Relaxed structures from a DFT study of the reaction Rh(cod)(Cp)* → Rh(cyclo[CH2CH2CHCHCH2CHCHCH])(Cp)* + H* on Rh(111) precovered with 7.6 O per nm²

They can include metastable forms and reference structures, such as a clean host or a free molecule. Learned potentials proposed many of the starting structures, and made any amorphous part.

A slab (O12Rh100), relaxed in rev-vdW-DF2 with the first 50 atoms held:
112
Lattice="13.4753 0 0 -6.7377 11.67 0 0 0 27.5" pbc="T T F"
Rh 0 1.556 6
Rh 2.695 1.556 6
Rh 5.39 1.556 6
Rh 8.085 1.556 6
Rh 10.78 1.556 6
Rh -1.347 3.89 6
Rh 1.348 3.89 6
Rh 4.043 3.89 6
Rh 6.738 3.89 6
Rh 9.433 3.89 6
Rh -2.695 6.224 6
Rh 0 6.224 6
Rh 2.695 6.224 6
Rh 5.39 6.224 6
Rh 8.085 6.224 6
Rh -4.043 8.558 6
Rh -1.347 8.558 6
Rh 1.348 8.558 6
Rh 4.043 8.558 6
Rh 6.738 8.558 6
Rh -5.39 10.892 6
Rh -2.695 10.892 6
Rh 0 10.892 6
Rh 2.695 10.892 6
Rh 5.39 10.892 6
Rh 1.348 0.778 8.2
Rh 4.043 0.778 8.2
Rh 6.738 0.778 8.2
Rh 9.433 0.778 8.2
Rh 12.128 0.778 8.2
Rh 0 3.112 8.2
Rh 2.695 3.112 8.2
Rh 5.39 3.112 8.2
Rh 8.085 3.112 8.2
Rh 10.78 3.112 8.2
Rh -1.347 5.446 8.2
Rh 1.348 5.446 8.2
Rh 4.043 5.446 8.2
Rh 6.738 5.446 8.2
Rh 9.433 5.446 8.2
Rh -2.695 7.78 8.2
Rh 0 7.78 8.2
Rh 2.695 7.78 8.2
Rh 5.39 7.78 8.2
Rh 8.085 7.78 8.2
Rh -4.043 10.114 8.2
Rh -1.347 10.114 8.2
Rh 1.348 10.114 8.2
Rh 4.043 10.114 8.2
Rh 6.738 10.114 8.2
Rh 1.353 2.343 10.348
Rh 4.043 2.329 10.329
Rh 9.439 2.334 10.331
Rh 8.086 4.677 10.333
Rh 5.379 9.335 10.34
Rh 0.007 0.003 10.369
Rh 2.691 0.004 10.385
Rh 8.075 0.01 10.367
Rh -1.344 2.332 10.361
Rh 6.74 2.335 10.408
Rh 0.002 4.677 10.371
Rh 2.709 4.657 10.362
Rh 5.402 4.67 10.4
Rh 10.77 4.673 10.368
Rh -1.345 6.987 10.363
Rh 1.354 7.014 10.366
Rh 4.032 6.992 10.385
Rh 6.733 7.016 10.368
Rh 9.417 7.009 10.387
Rh -2.69 9.326 10.362
Rh -0.013 9.337 10.361
Rh 2.689 9.341 10.39
Rh 8.08 9.328 10.384
Rh -1.357 11.667 10.385
Rh 4.043 11.654 10.374
Rh -1.435 3.884 12.508
Rh 5.398 1.493 12.574
Rh 10.867 1.544 12.566
Rh -0.014 1.586 12.553
Rh 4.076 3.845 12.568
Rh 9.474 3.908 12.597
Rh -2.729 6.139 12.584
Rh 2.699 6.166 12.58
Rh 8.054 6.249 12.595
Rh 3.988 8.537 12.58
Rh -5.38 10.906 12.628
Rh -2.658 10.871 12.579
Rh -0.051 10.921 12.608
Rh 5.399 10.916 12.572
Rh 2.686 1.559 12.698
Rh 8.111 1.562 12.689
Rh 1.319 3.875 12.663
Rh 6.767 3.883 12.658
Rh 0.009 6.151 12.676
Rh 5.305 6.192 12.672
Rh -4.1 8.509 12.69
Rh -1.384 8.523 12.672
Rh 1.373 8.57 12.652
Rh 6.703 8.571 12.711
Rh 2.756 10.864 12.653
O 9.58 0.798 13.841
O 4.177 2.349 13.849
O 6.751 5.486 13.848
O 0.005 7.764 13.838
O -3.964 10.172 13.848
O 1.282 10.177 13.839
O 1.23 2.275 13.886
O 8.182 3.161 13.864
O 1.438 5.424 13.894
O -2.761 7.617 13.855
O 5.248 7.795 13.87
O 6.665 10.212 13.869
